Relaxed structures from a DFT study of these cases:
- As on Ga's site with added H near the interface of Al2O3 on As-terminated In0.5Ga0.5As(001)
- As on Ga's site near the interface of Al2O3 on As-terminated In0.5Ga0.5As(001)

They can include metastable forms and reference structures, such as a clean host or a free molecule. Learned potentials proposed many of the starting structures, and made any amorphous part.

A periodic cell (Al58As57Ga23H5In24O81, charge -1), relaxed in r2SCAN:
248
Lattice="11.849 0 0 0 11.7451 0 -0.5169 -0.4714 31.2563" pbc="T T T"
As 0.952 0.752 0.203
As 7.961 2.063 0.228
As 4.135 4.629 0.159
As 8.14 7.737 0.242
As 10.659 4.826 0.386
H 5.224 5.674 0.359
As 0.687 6.489 0.485
As 3.503 9.376 0.629
As 9.628 9.695 0.619
In 5.821 8.714 1.545
In 11.813 2.752 1.559
Ga 2.676 11.493 1.583
Ga 8.554 -0.004 1.743
In 5.769 2.926 1.702
Ga 2.638 5.648 1.862
Ga 9.023 5.934 1.851
In 11.711 8.604 1.879
As 4.14 1.302 3.016
As 10.118 1.373 3.103
As 7.437 4.407 3.125
As 4.224 7.112 3.1
As 7.283 10.168 3.201
As 1.43 4.095 3.296
As 1.419 10.152 3.261
As 10.158 7.275 3.506
Ga 2.845 8.589 4.525
Ga 8.75 2.811 4.602
In 5.72 -0.055 4.655
Ga 2.877 2.717 4.679
In 5.747 5.7 4.698
In 11.619 11.617 4.678
In 11.743 5.637 4.782
Ga 8.679 8.745 4.77
As 4.184 10.023 5.983
As 1.47 1.27 6.143
As 7.342 1.425 6.109
As 1.463 7.264 6.079
As 4.159 4.223 6.172
As 10.117 4.189 6.2
As 7.332 7.202 6.166
As 10.054 10.189 6.206
Ga 2.748 11.337 7.447
Ga 2.801 5.831 7.532
Ga 8.709 -0.042 7.61
Ga 8.725 5.711 7.608
In 5.774 8.719 7.633
In 11.672 8.656 7.625
In -0.056 2.764 7.711
In 5.706 2.812 7.728
As 4.454 0.742 8.738
As 4.145 7.249 9.047
As 10.114 1.328 9.122
As 7.356 4.296 9.114
As 1.465 4.482 9.075
As 10.084 7.168 9.096
As 1.387 10.129 9.116
As 7.446 10.132 9.085
H 3.498 1.564 9.661
As 3.446 3.515 10.13
Ga 8.75 2.833 10.532
In 5.708 5.796 10.537
Ga 2.773 8.644 10.548
Ga 8.774 8.691 10.575
In -0.092 -0.044 10.675
In 11.608 5.72 10.652
In 5.861 11.44 10.678
As 1.542 1.537 11.93
As 7.337 1.431 12.016
As 7.332 7.258 12.006
As 10.078 4.176 12.118
As 1.34 7.235 12.056
As 4.133 10.054 12.06
As 10.095 10.211 12.051
As 4.152 4.561 12.25
Ga 2.67 -0.11 13.305
Ga 8.642 5.72 13.415
Ga 8.736 -0.001 13.492
In 5.718 2.851 13.55
In -0.123 2.66 13.586
Ga 2.55 5.775 13.639
In 5.726 8.616 13.616
In -0.222 8.709 13.563
As 4.092 1.242 14.8
As 9.943 7.154 14.9
As 1.424 10.256 14.895
As 7.387 10.274 14.896
As 3.97 7.163 15.044
As 7.28 4.422 15.053
As 10.1 1.345 15.174
As 1.31 4.235 15.189
Ga 8.761 8.799 16.336
In 5.601 -0.191 16.366
Ga 2.763 2.543 16.424
Ga 2.824 8.89 16.393
Ga 8.662 2.932 16.456
In 11.481 5.791 16.514
In 5.508 5.722 16.609
In -0.126 -0.226 16.653
As 6.57 7.989 17.54
As 0.714 7.969 17.574
H 8.399 0.332 17.73
As 2.096 0.609 17.81
As 7.292 1.37 17.764
As 4.553 3.498 17.791
As 4.689 9.646 17.945
As 10.607 9.468 17.973
As 9.951 4.506 18.262
H 0.99 7.653 19.032
Al 2.983 3.966 19.441
O 9.578 -0.226 19.754
O 1.385 4.68 19.753
O 6.866 5.895 19.834
Al -0.19 3.761 19.86
Al 6.913 7.845 19.922
O -0.017 1.974 19.982
Al 8.622 5.708 19.976
Al 1.564 1.076 20.101
Al 7.456 1.749 20.177
O 6.937 9.609 20.215
O 4.48 0.384 20.332
O 8.762 7.482 20.413
Al 10.388 1.061 20.503
O 9.121 2.342 20.529
Al 8.307 10.68 20.529
O 3.803 5.176 20.564
Al 5.578 10.818 20.555
Al 4.498 2.006 20.734
O 2.72 2.531 20.693
O 6.109 2.82 20.704
O 7.088 0.175 20.926
Al 5.462 5.75 20.881
Al 2.113 5.857 21.039
O 5.443 7.515 21.093
O 1.134 -0.1 21.301
O 2.619 7.534 21.404
O 11.133 3.879 21.593
O 8.731 4.965 21.61
O 0.371 6.405 21.601
Al 9.841 8.256 21.654
O -0.311 8.909 21.845
O 9.125 9.882 21.884
Al 9.328 3.332 22.02
Al 4.133 8.329 22.001
O 4.714 10.045 21.99
O 10.491 0.747 22.284
O 6.233 5.141 22.414
Al 1.071 7.865 22.39
Al 0.649 10.413 22.376
O 4.421 2.675 22.489
Al 6.181 3.338 22.458
O 1.976 4.777 22.499
Al 0.176 5.001 22.627
O 7.794 2.559 22.655
Al 2.703 3.199 22.691
Al 7.922 5.914 22.918
O 9.294 7.171 22.988
O 1.927 9.406 23.036
Al 9.738 10.867 23.215
Al 11.41 1.854 23.334
O 1.235 2.432 23.293
Al 4.793 10.986 23.549
O 5.888 0.75 23.746
O 10.098 3.006 23.679
O 4.098 7.723 23.707
O 11.409 10.737 23.823
O 8.467 0.028 24.007
Al 7.467 1.485 24.017
O 3.529 0.522 24.095
O 1.231 7.302 24.088
O 7.094 7.077 24.217
O 6.114 3.155 24.31
O 11.438 5.179 24.314
O 6.132 10.007 24.346
Al 4.63 1.95 24.416
O 8.311 4.866 24.383
O 9.061 9.444 24.53
O 3.221 3.302 24.598
Al 8.816 7.723 24.62
Al 2.583 8.571 24.557
Al 5.396 7.19 24.766
O 3.768 9.975 24.833
Al 9.955 4.303 24.9
Al 7.71 10.446 24.943
O -0.026 1.408 25.01
Al 6.679 4.628 25.099
Al 1.535 2.402 25.188
O 5.12 5.486 25.254
Al 0.824 6.074 25.315
Al -0.125 -0.278 25.398
Al 3.023 -0.29 25.652
O 7.897 1.665 25.808
Al 3.606 4.616 25.786
O 2.487 5.906 25.927
O 1.362 10.741 25.926
O 9.576 6.963 25.954
Al 5.317 9.852 25.969
O 4.94 1.972 26.248
O 0.985 3.701 26.216
O 2.46 1.308 26.264
O 5.329 8.094 26.298
O 2.247 8.439 26.317
O 9.861 3.458 26.446
O 10.32 0.04 26.476
Al 9.528 1.668 26.596
O 7.106 10.254 26.579
O 6.824 4.092 26.744
Al 6.553 2.329 26.762
O 0.306 6.706 26.895
O 4.419 11.117 26.859
Al 10.597 7.545 27.234
O 11.155 9.245 27.255
Al 1.149 9.555 27.336
O 3.515 3.856 27.43
Al 3.505 2.035 27.519
Al 2.155 6.978 27.469
Al 1.112 3.663 27.956
Al 5.215 7.618 28.031
Al 10.628 10.817 27.981
O 3.847 6.524 28.238
Al 7.693 10.015 28.242
Al 9.7 3.705 28.303
Al 6.768 4.851 28.334
O 9.383 1.93 28.367
O 6.898 2.021 28.426
O 6.602 6.586 28.405
O 8.418 8.464 28.35
O 0.469 11.128 28.359
O 1.855 2.134 28.592
Al 4.754 11.219 28.626
O 11.364 4.103 28.667
O 8.474 4.915 28.749
O 1.693 5.297 28.68
O 1.78 8.441 28.656
O 9.05 11.111 28.706
O 10.354 6.757 28.827
O 4.71 9.158 28.761
O 4.456 1.337 28.886
Al 3.631 4.883 28.957
O 6.548 11.168 28.995
Al 8.452 6.862 29.086
Al 7.999 0.802 29.201
O 5.434 4.102 29.194
O 2.977 11.034 29.156
Al 1.558 0.463 29.329
Al -0.075 5.729 29.341
Al 3.07 9.274 29.574
Al 5.664 2.359 29.704
H 9.55 9.415 30.448

A periodic cell (Al58As57Ga23H5In24O81, charge -1), relaxed in r2SCAN:
248
Lattice="11.849 0 0 0 11.7451 0 -0.5169 -0.4714 31.2563" pbc="T T T"
As 0.939 0.746 0.19
As 7.948 2.059 0.23
As 4.111 4.651 0.161
As 8.123 7.731 0.224
As 10.645 4.81 0.371
H 5.216 5.673 0.376
As 0.667 6.48 0.48
As 3.482 9.36 0.616
As 9.61 9.686 0.609
In 5.797 8.696 1.539
In 11.801 2.743 1.552
Ga 2.655 11.476 1.574
Ga 8.534 -0.017 1.729
In 5.713 2.907 1.672
Ga 9 5.921 1.825
Ga 2.614 5.666 1.875
In 11.686 8.59 1.874
As 4.11 1.278 3.007
As 10.093 1.363 3.083
As 7.378 4.404 3.066
As 4.19 7.139 3.123
As 1.395 10.137 3.248
As 7.266 10.149 3.184
As 1.409 4.091 3.294
As 10.128 7.258 3.49
Ga 8.684 2.818 4.527
Ga 2.817 8.623 4.574
In 5.676 11.635 4.636
Ga 2.85 2.703 4.675
In 5.713 5.686 4.673
In 11.601 11.604 4.657
In 11.71 5.625 4.781
Ga 8.656 8.727 4.759
As 7.351 1.348 6.042
As 1.45 1.243 6.116
As 9.989 4.199 6.121
As 1.456 7.229 6.079
As 7.282 7.198 6.143
As 4.149 10.062 6.066
As 4.188 4.171 6.152
As 10.051 10.161 6.186
In 11.677 2.758 7.534
Ga 2.774 5.729 7.493
Ga 8.687 -0.099 7.589
In 5.742 2.661 7.646
Ga 8.652 5.717 7.597
In 11.674 8.636 7.613
In 5.722 8.666 7.647
Ga 2.853 11.511 7.569
As 1.303 4.4 8.875
As 4.115 1.22 9.04
As 10.081 1.331 9.059
As 7.3 4.24 9.083
As 4.11 7.139 9.053
As 10.001 7.213 9.069
As 1.436 10.105 9.078
As 7.349 10.161 9.07
H 3.135 2.524 10.263
In -0.154 -0.135 10.529
In 5.725 -0.148 10.516
Ga 8.727 2.812 10.524
In 11.606 5.721 10.485
Ga 2.763 8.591 10.548
In 5.689 5.704 10.571
Ga 8.689 8.71 10.55
As 2.229 3.39 11.188
As 7.36 1.363 11.99
As 10.103 4.195 12.044
As 1.363 7.139 12.013
As 7.307 7.208 12.002
As 4.21 10.012 11.983
As 10.097 10.161 12.035
As 1.337 1.242 12.205
As 4.239 4.382 12.348
Ga 8.674 5.698 13.392
Ga 2.839 11.474 13.377
Ga 8.758 -0.039 13.466
In -0.171 8.65 13.509
In 5.88 2.781 13.621
Ga 2.68 5.772 13.62
In 5.759 8.615 13.605
In -0.214 2.753 13.675
As 4.148 1.225 14.813
As 9.974 7.139 14.876
As 1.438 10.201 14.903
As 7.419 10.257 14.896
As 7.354 4.421 15.092
As 4.003 7.193 15.06
As 10.078 1.318 15.198
As 1.374 4.247 15.172
Ga 8.796 8.779 16.325
In 5.648 -0.207 16.384
Ga 2.782 2.522 16.418
Ga 2.844 8.881 16.427
Ga 8.705 2.935 16.506
In 11.52 5.79 16.499
In -0.104 -0.237 16.641
In 5.537 5.72 16.6
As 6.602 7.98 17.542
As 0.735 7.958 17.593
H 8.421 0.34 17.761
As 2.114 0.591 17.803
As 7.313 1.375 17.784
As 4.568 3.502 17.774
As 10.628 9.462 17.966
As 4.72 9.642 17.959
As 9.989 4.51 18.266
H 0.98 7.623 19.052
Al 3.007 3.964 19.438
O 9.602 -0.229 19.756
O 1.408 4.678 19.751
O 6.89 5.892 19.834
Al -0.165 3.76 19.866
Al 6.938 7.844 19.923
O 0.002 1.973 19.976
Al 8.646 5.707 19.979
Al 1.582 1.072 20.095
Al 7.47 1.751 20.195
O 6.96 9.607 20.215
O 4.5 0.379 20.33
O 8.786 7.481 20.41
Al 10.407 1.062 20.504
O 9.139 2.343 20.529
Al 8.328 10.681 20.53
O 3.825 5.175 20.559
Al 5.599 10.813 20.556
Al 4.51 1.998 20.744
O 2.74 2.525 20.677
O 6.115 2.819 20.707
O 7.107 0.172 20.932
Al 5.483 5.749 20.877
Al 2.133 5.856 21.035
O 5.463 7.514 21.089
O 1.148 -0.102 21.295
O 2.638 7.533 21.398
O 11.153 3.875 21.597
O 8.751 4.965 21.612
O 0.388 6.404 21.594
Al 9.858 8.256 21.655
O -0.295 8.908 21.84
O 9.143 9.882 21.885
Al 9.344 3.331 22.022
Al 4.151 8.327 21.997
O 4.73 10.043 21.988
O 10.507 0.751 22.284
O 6.248 5.141 22.411
Al 1.089 7.865 22.383
Al 0.662 10.414 22.373
O 4.429 2.675 22.491
Al 6.191 3.34 22.46
O 1.994 4.78 22.497
O 7.805 2.558 22.648
Al 0.193 5.004 22.626
Al 2.719 3.206 22.707
Al 7.936 5.913 22.92
O 9.306 7.173 22.987
O 1.942 9.406 23.03
Al 9.75 10.865 23.218
Al 11.422 1.86 23.334
O 1.248 2.437 23.293
Al 4.804 10.986 23.548
O 5.899 0.752 23.745
O 10.107 3.008 23.682
O 4.111 7.723 23.703
O 11.421 10.737 23.821
O 8.478 0.031 24.004
Al 7.478 1.489 24.016
O 3.54 0.523 24.092
O 1.245 7.301 24.08
O 7.105 7.079 24.214
O 6.126 3.155 24.309
O -0.4 5.181 24.311
O 6.143 10.008 24.343
Al 4.641 1.949 24.419
O 8.32 4.866 24.384
O 9.071 9.448 24.529
O 3.233 3.305 24.599
Al 8.825 7.727 24.618
Al 2.595 8.572 24.552
Al 5.407 7.191 24.765
O 3.779 9.976 24.828
Al 9.966 4.307 24.904
Al 7.72 10.451 24.942
O -0.014 1.409 25.008
Al 6.689 4.628 25.102
Al 1.543 2.403 25.191
O 5.13 5.487 25.252
Al 0.834 6.079 25.311
Al -0.116 -0.277 25.398
Al 3.033 -0.289 25.65
O 7.904 1.667 25.808
Al 3.616 4.62 25.789
O 2.496 5.908 25.924
O 9.586 6.962 25.947
O 1.373 10.743 25.92
Al 5.327 9.854 25.966
O 4.948 1.974 26.248
O 0.993 3.704 26.214
O 2.47 1.309 26.263
O 5.337 8.096 26.295
O 2.255 8.441 26.311
O 9.868 3.459 26.448
O 10.328 0.044 26.473
Al 9.534 1.671 26.6
O 7.114 10.258 26.576
O 6.827 4.09 26.746
Al 6.56 2.328 26.764
O 0.313 6.711 26.888
O 4.427 11.119 26.855
Al 10.602 7.548 27.229
O 11.16 9.249 27.246
Al 1.155 9.557 27.329
O 3.523 3.859 27.431
Al 3.51 2.038 27.521
Al 2.16 6.98 27.466
Al 1.118 3.666 27.955
Al 5.219 7.621 28.029
Al 10.634 10.819 27.978
O 3.851 6.527 28.234
Al 7.7 10.016 28.239
Al 9.705 3.706 28.311
Al 6.769 4.85 28.337
O 8.424 8.463 28.338
O 0.477 11.13 28.35
O 9.389 1.931 28.37
O 6.905 2.021 28.427
O 6.604 6.586 28.396
O 1.861 2.136 28.589
O 1.782 8.443 28.648
Al 4.759 11.218 28.624
O 11.371 4.106 28.664
O 8.477 4.918 28.745
O 1.696 5.304 28.674
O 9.056 11.112 28.703
O 10.358 6.758 28.82
O 4.712 9.161 28.757
O 4.462 1.338 28.884
Al 3.633 4.889 28.961
O 6.553 11.166 28.992
Al 8.456 6.862 29.079
Al 8.005 0.801 29.205
O 5.436 4.103 29.2
O 2.981 11.037 29.151
Al 1.561 0.464 29.326
Al -0.071 5.733 29.337
Al 3.07 9.276 29.57
Al 5.67 2.358 29.703
H 9.537 9.411 30.441

A periodic cell (Al58As57Ga23H5In24O81, charge -1), relaxed in r2SCAN:
248
Lattice="11.849 0 0 0 11.7451 0 -0.5169 -0.4714 31.2563" pbc="T T T"
As 0.945 0.758 0.198
As 7.945 2.066 0.231
As 4.117 4.671 0.173
As 8.123 7.739 0.236
As 10.649 4.832 0.384
H 5.222 5.695 0.375
As 0.673 6.501 0.487
As 3.486 9.376 0.626
As 9.609 9.697 0.62
In 5.803 8.712 1.545
In 11.812 2.76 1.552
Ga 2.658 11.492 1.585
Ga 8.535 -0.002 1.737
In 5.723 2.932 1.681
Ga 9.004 5.939 1.841
Ga 2.621 5.69 1.884
In 11.691 8.61 1.883
As 4.113 1.303 3.016
As 10.108 1.377 3.081
As 7.388 4.422 3.089
As 4.197 7.162 3.137
As 7.264 10.167 3.197
As 1.413 4.113 3.299
As 1.398 10.156 3.266
As 10.133 7.279 3.504
Ga 8.718 2.836 4.53
Ga 2.827 8.647 4.591
In 5.676 11.663 4.646
Ga 2.854 2.727 4.68
In 5.719 5.713 4.69
In 11.595 11.618 4.672
In 11.721 5.649 4.789
Ga 8.656 8.746 4.772
As 7.386 1.361 6.029
As 1.434 1.283 6.131
As 10.016 4.22 6.143
As 1.459 7.255 6.095
As 4.143 10.102 6.088
As 4.174 4.201 6.167
As 7.289 7.221 6.167
As 10.047 10.175 6.208
Ga 2.784 5.784 7.527
Ga 8.686 -0.082 7.615
In 5.821 2.74 7.599
In 11.648 2.747 7.592
Ga 8.672 5.736 7.616
In 11.674 8.656 7.635
Ga 2.764 11.501 7.575
In 5.723 8.702 7.66
As 4.264 1.135 8.936
As 1.286 4.44 8.917
As 10.075 1.313 9.11
As 7.312 4.29 9.114
As 4.128 7.18 9.078
As 10.039 7.2 9.094
As 1.391 10.137 9.123
As 7.344 10.182 9.098
H 4.107 4.033 9.317
As 3.123 3.161 10.161
Ga 8.721 2.826 10.529
Ga 2.762 8.626 10.548
In 11.584 5.712 10.601
In 5.723 5.783 10.63
Ga 8.716 8.729 10.563
In 5.749 11.572 10.64
In -0.134 -0.078 10.659
As 1.468 1.446 12.004
As 7.351 1.41 12.031
As 1.358 7.174 12.031
As 7.339 7.268 12.034
As 4.139 10.05 12.037
As 10.073 4.174 12.097
As 10.084 10.178 12.059
As 4.194 4.386 12.239
Ga 2.693 -0.157 13.331
Ga 8.657 5.711 13.423
Ga 8.749 -0.022 13.496
In -0.196 8.665 13.539
In -0.145 2.686 13.611
In 5.792 2.827 13.611
Ga 2.639 5.716 13.58
In 5.726 8.634 13.62
As 4.11 1.225 14.804
As 9.962 7.142 14.901
As 1.421 10.222 14.899
As 7.397 10.27 14.909
As 3.98 7.151 15.024
As 7.321 4.421 15.089
As 10.102 1.331 15.185
As 1.348 4.232 15.167
Ga 8.774 8.786 16.338
In 5.614 -0.196 16.383
Ga 2.774 2.527 16.42
Ga 2.834 8.87 16.389
Ga 8.699 2.934 16.484
In 11.517 5.784 16.506
In 5.518 5.72 16.602
In -0.117 -0.241 16.652
As 6.579 7.981 17.541
As 0.727 7.961 17.583
H 8.408 0.328 17.743
As 2.104 0.595 17.809
As 7.307 1.373 17.771
As 4.558 3.499 17.785
As 4.694 9.636 17.946
As 10.615 9.457 17.977
As 9.979 4.509 18.266
H 0.998 7.637 19.04
Al 2.995 3.964 19.442
O 9.592 -0.229 19.756
O 1.397 4.677 19.757
O 6.88 5.891 19.836
Al -0.176 3.758 19.868
Al 6.924 7.842 19.922
O -0.007 1.972 19.983
Al 8.636 5.706 19.979
Al 1.573 1.07 20.099
Al 7.464 1.748 20.183
O 6.947 9.607 20.214
O 4.492 0.379 20.332
O 8.773 7.48 20.413
Al 10.397 1.06 20.505
O 9.13 2.341 20.531
Al 8.318 10.678 20.528
O 3.815 5.173 20.565
Al 5.591 10.814 20.56
Al 4.505 2 20.739
O 2.73 2.526 20.689
O 6.113 2.817 20.708
O 7.1 0.172 20.93
Al 5.474 5.747 20.88
Al 2.124 5.855 21.041
O 5.454 7.512 21.093
O 1.142 -0.103 21.302
O 2.629 7.531 21.405
O 11.144 3.872 21.6
O 8.743 4.963 21.613
O 0.38 6.403 21.601
Al 9.849 8.255 21.656
O -0.303 8.906 21.847
O 9.133 9.881 21.886
Al 9.335 3.329 22.023
Al 4.143 8.325 22.001
O 4.723 10.042 21.992
O 10.498 0.748 22.286
O 6.242 5.139 22.414
Al 1.08 7.863 22.391
Al 0.655 10.411 22.378
O 4.426 2.672 22.493
Al 6.187 3.337 22.461
O 1.984 4.776 22.501
Al 0.184 5.001 22.629
O 7.8 2.557 22.655
Al 2.711 3.199 22.698
Al 7.929 5.912 22.92
O 9.299 7.171 22.989
O 1.933 9.404 23.038
Al 9.744 10.866 23.217
Al 11.416 1.856 23.335
O 1.243 2.431 23.296
Al 4.798 10.984 23.551
O 5.894 0.749 23.75
O 10.101 3.005 23.684
O 4.105 7.722 23.709
O 11.415 10.737 23.825
O 8.473 0.028 24.008
Al 7.473 1.485 24.018
O 3.534 0.522 24.096
O 1.239 7.298 24.087
O 7.099 7.075 24.219
O 6.119 3.154 24.313
O 11.442 5.178 24.315
O 6.137 10.005 24.347
Al 4.635 1.949 24.419
O 8.316 4.865 24.385
O 9.066 9.444 24.533
O 3.227 3.303 24.601
Al 8.82 7.723 24.621
Al 2.589 8.569 24.557
Al 5.402 7.19 24.769
O 3.773 9.975 24.834
Al 9.959 4.304 24.903
Al 7.715 10.447 24.944
O -0.022 1.41 25.012
Al 6.683 4.629 25.102
Al 1.538 2.403 25.191
O 5.124 5.486 25.256
Al 0.83 6.071 25.316
Al -0.122 -0.277 25.4
Al 3.027 -0.29 25.653
O 7.901 1.666 25.81
Al 3.611 4.617 25.79
O 2.493 5.908 25.93
O 1.366 10.743 25.927
O 9.579 6.961 25.954
Al 5.321 9.853 25.97
O 0.989 3.706 26.216
O 2.464 1.309 26.266
O 4.943 1.973 26.251
O 5.332 8.095 26.301
O 2.249 8.441 26.317
O 9.865 3.459 26.449
O 10.323 0.041 26.477
Al 9.531 1.669 26.6
O 7.109 10.257 26.58
O 6.824 4.091 26.748
Al 6.556 2.328 26.762
O 0.309 6.707 26.893
O 4.422 11.118 26.86
Al 10.6 7.545 27.233
O 11.156 9.245 27.253
Al 1.15 9.556 27.335
O 3.518 3.858 27.435
Al 3.506 2.038 27.522
Al 2.155 6.98 27.47
Al 1.113 3.666 27.957
Al 5.215 7.62 28.034
Al 10.629 10.817 27.982
O 3.846 6.527 28.241
Al 7.694 10.016 28.243
Al 9.701 3.706 28.307
Al 6.766 4.849 28.34
O 8.416 8.464 28.348
O 9.384 1.931 28.371
O 6.9 2.02 28.426
O 6.6 6.584 28.405
O 0.471 11.128 28.358
O 1.856 2.136 28.592
Al 4.755 11.218 28.627
O 11.365 4.105 28.669
O 8.473 4.915 28.75
O 1.691 5.301 28.682
O 1.779 8.443 28.655
O 9.051 11.112 28.707
O 10.353 6.758 28.825
O 4.709 9.159 28.764
O 4.457 1.338 28.888
Al 3.629 4.889 28.964
O 6.549 11.168 28.997
Al 8.451 6.862 29.084
Al 8.002 0.802 29.205
O 5.432 4.101 29.204
O 2.977 11.036 29.155
Al 1.558 0.464 29.328
Al -0.077 5.731 29.344
Al 3.067 9.277 29.575
Al 5.667 2.357 29.702
H 9.533 9.425 30.451

A periodic cell (Al58As57Ga23H5In24O81, net moment 1 μB), relaxed in r2SCAN:
248
Lattice="11.849 0 0 0 11.7451 0 -0.5169 -0.4714 31.2563" pbc="T T T"
As 0.949 0.726 0.21
As 7.959 2.05 0.236
As 4.125 4.611 0.162
As 8.133 7.714 0.247
As 10.642 4.796 0.39
H 5.207 5.659 0.379
As 0.669 6.459 0.48
As 3.494 9.344 0.63
As 9.618 9.674 0.621
In 5.816 8.684 1.537
In 11.805 2.725 1.556
Ga 2.669 11.459 1.587
Ga 8.54 -0.025 1.732
In 5.757 2.906 1.691
Ga 2.617 5.619 1.856
Ga 9.016 5.91 1.856
In 11.703 8.578 1.867
As 4.128 1.283 3.014
As 10.103 1.349 3.099
As 7.418 4.385 3.128
As 4.207 7.078 3.095
As 7.277 10.139 3.194
As 1.413 4.071 3.302
As 1.409 10.112 3.267
As 10.153 7.256 3.508
Ga 2.828 8.537 4.526
Ga 8.737 2.795 4.587
In 5.701 11.65 4.628
Ga 2.862 2.692 4.675
In 5.723 5.672 4.696
In 11.606 11.592 4.661
In 11.726 5.612 4.783
Ga 8.669 8.723 4.762
As 4.18 9.972 5.966
As 1.456 1.245 6.135
As 7.344 1.37 6.083
As 1.458 7.209 6.109
As 4.149 4.189 6.188
As 10.085 4.173 6.202
As 7.314 7.18 6.154
As 10.05 10.165 6.197
Ga 2.744 11.295 7.4
Ga 8.711 -0.072 7.598
Ga 8.686 5.699 7.606
Ga 2.811 5.786 7.561
In 11.661 8.632 7.616
In 5.765 8.684 7.629
In -0.08 2.744 7.685
In 5.741 2.758 7.67
As 4.447 0.714 8.703
As 10.088 1.329 9.107
As 7.306 4.28 9.12
As 1.405 4.47 9.101
As 4.147 7.215 9.067
As 10.048 7.17 9.086
As 1.393 10.108 9.094
As 7.428 10.127 9.068
H 3.414 1.387 9.587
As 3.194 3.356 10.351
Ga 8.727 2.831 10.529
Ga 2.767 8.636 10.546
In -0.101 -0.054 10.614
In 5.752 5.832 10.585
Ga 8.771 8.712 10.562
In 11.569 5.753 10.655
In 5.866 11.447 10.664
As 1.508 1.536 11.931
As 7.326 1.44 12.012
As 1.324 7.252 12.049
As 7.346 7.297 12.038
As 4.14 10.06 12.037
As 10.097 10.233 12.041
As 10.05 4.198 12.102
As 4.128 4.575 12.246
Ga 2.73 -0.088 13.295
Ga 8.649 5.742 13.435
Ga 8.744 0.027 13.486
In -0.132 2.749 13.589
In 5.741 2.88 13.558
Ga 2.556 5.837 13.648
In -0.219 8.739 13.561
In 5.732 8.666 13.634
As 4.107 1.279 14.796
As 9.955 7.182 14.903
As 1.427 10.306 14.863
As 7.402 10.312 14.899
As 3.978 7.212 15.042
As 7.282 4.458 15.061
As 10.111 1.38 15.153
As 1.328 4.281 15.183
Ga 8.769 8.829 16.338
In 5.623 -0.146 16.375
Ga 2.772 2.577 16.42
Ga 2.833 8.95 16.376
Ga 8.68 2.968 16.462
In 11.496 5.83 16.527
In -0.116 -0.185 16.64
In 5.502 5.759 16.616
As 6.578 8.018 17.535
As 0.733 8.018 17.554
H 8.417 0.364 17.728
As 2.107 0.636 17.794
As 7.313 1.405 17.767
As 4.562 3.536 17.769
As 4.697 9.681 17.928
As 10.62 9.511 17.958
As 9.97 4.525 18.257
H 1.029 7.724 19.011
Al 2.999 3.971 19.444
O 9.584 -0.215 19.748
O 1.397 4.685 19.75
O 6.873 5.909 19.825
Al -0.175 3.767 19.863
Al 6.919 7.857 19.923
O -0.008 1.981 19.974
Al 8.627 5.721 19.978
Al 1.574 1.084 20.095
Al 7.46 1.766 20.192
O 6.942 9.622 20.21
O 4.485 0.382 20.327
O 8.771 7.495 20.406
Al 10.395 1.07 20.501
O 9.13 2.356 20.522
Al 8.316 10.691 20.528
O 3.814 5.18 20.564
Al 5.591 10.827 20.572
O 2.736 2.531 20.675
O 6.096 2.823 20.706
Al 4.497 1.993 20.767
O 7.097 0.186 20.927
Al 5.47 5.759 20.879
Al 2.123 5.861 21.041
O 5.449 7.525 21.088
O 1.143 -0.099 21.287
O 2.627 7.538 21.403
O 11.14 3.888 21.59
O 8.736 4.973 21.607
O 0.379 6.41 21.598
Al 9.847 8.263 21.656
O -0.304 8.914 21.841
O 9.132 9.889 21.88
Al 9.335 3.341 22.019
Al 4.138 8.334 22.004
O 4.723 10.049 21.996
O 10.498 0.755 22.28
O 6.238 5.148 22.41
Al 1.078 7.87 22.39
Al 0.658 10.419 22.37
O 4.418 2.677 22.502
Al 6.182 3.347 22.462
O 1.981 4.782 22.502
O 7.796 2.563 22.643
Al 0.18 5.009 22.629
Al 2.709 3.213 22.726
Al 7.926 5.919 22.922
O 9.297 7.177 22.986
O 1.935 9.41 23.034
Al 9.744 10.868 23.216
Al 11.412 1.858 23.338
O 1.24 2.433 23.301
Al 4.798 10.987 23.557
O 5.894 0.755 23.74
O 10.101 3.013 23.677
O 4.104 7.725 23.709
O 11.418 10.745 23.818
O 8.474 0.034 24.004
Al 7.473 1.491 24.012
O 3.535 0.523 24.102
O 1.234 7.307 24.089
O 7.099 7.082 24.218
O 6.121 3.158 24.311
O 11.444 5.182 24.317
Al 4.637 1.949 24.423
O 8.314 4.869 24.384
O 6.139 10.014 24.352
O 9.068 9.451 24.528
O 3.224 3.305 24.607
Al 8.821 7.73 24.62
Al 2.588 8.574 24.558
Al 5.401 7.192 24.77
O 3.774 9.975 24.837
Al 9.959 4.308 24.903
Al 7.718 10.454 24.947
O -0.03 1.411 25.016
Al 6.684 4.629 25.106
Al 1.532 2.399 25.2
O 5.125 5.487 25.258
Al 0.827 6.082 25.318
Al -0.122 -0.279 25.398
Al 3.027 -0.292 25.657
O 7.903 1.666 25.807
Al 3.611 4.619 25.794
O 2.489 5.906 25.931
O 1.365 10.74 25.928
O 9.582 6.968 25.953
Al 5.324 9.853 25.974
O 0.987 3.697 26.228
O 2.463 1.306 26.27
O 4.947 1.968 26.251
O 5.335 8.095 26.303
O 2.25 8.439 26.318
O 9.865 3.459 26.447
O 10.323 0.035 26.478
Al 9.536 1.666 26.594
O 7.114 10.256 26.583
O 6.826 4.089 26.75
Al 6.56 2.325 26.764
O 0.31 6.703 26.906
O 4.421 11.113 26.867
Al 10.599 7.547 27.236
O 11.159 9.244 27.258
Al 1.152 9.554 27.337
O 3.523 3.852 27.435
Al 3.51 2.032 27.523
Al 2.163 6.979 27.47
Al 1.114 3.655 27.966
Al 5.221 7.617 28.035
Al 10.634 10.817 27.984
O 3.852 6.522 28.242
Al 7.699 10.014 28.246
Al 9.703 3.702 28.302
Al 6.77 4.845 28.34
O 9.387 1.926 28.366
O 6.904 2.022 28.431
O 6.606 6.581 28.409
O 8.418 8.461 28.359
O 0.476 11.126 28.364
O 1.86 2.128 28.603
Al 4.76 11.214 28.632
O 11.366 4.102 28.674
O 1.7 5.291 28.687
O 1.784 8.439 28.658
O 9.057 11.108 28.715
O 8.477 4.911 28.753
O 10.354 6.756 28.828
O 4.716 9.154 28.771
O 4.461 1.333 28.889
Al 3.634 4.88 28.959
O 6.555 11.168 28.999
Al 8.453 6.854 29.082
Al 8.006 0.799 29.199
O 5.437 4.1 29.207
O 2.985 11.03 29.174
Al 1.565 0.456 29.335
Al -0.066 5.733 29.325
Al 3.075 9.268 29.578
Al 5.667 2.355 29.702
H 9.531 9.395 30.448
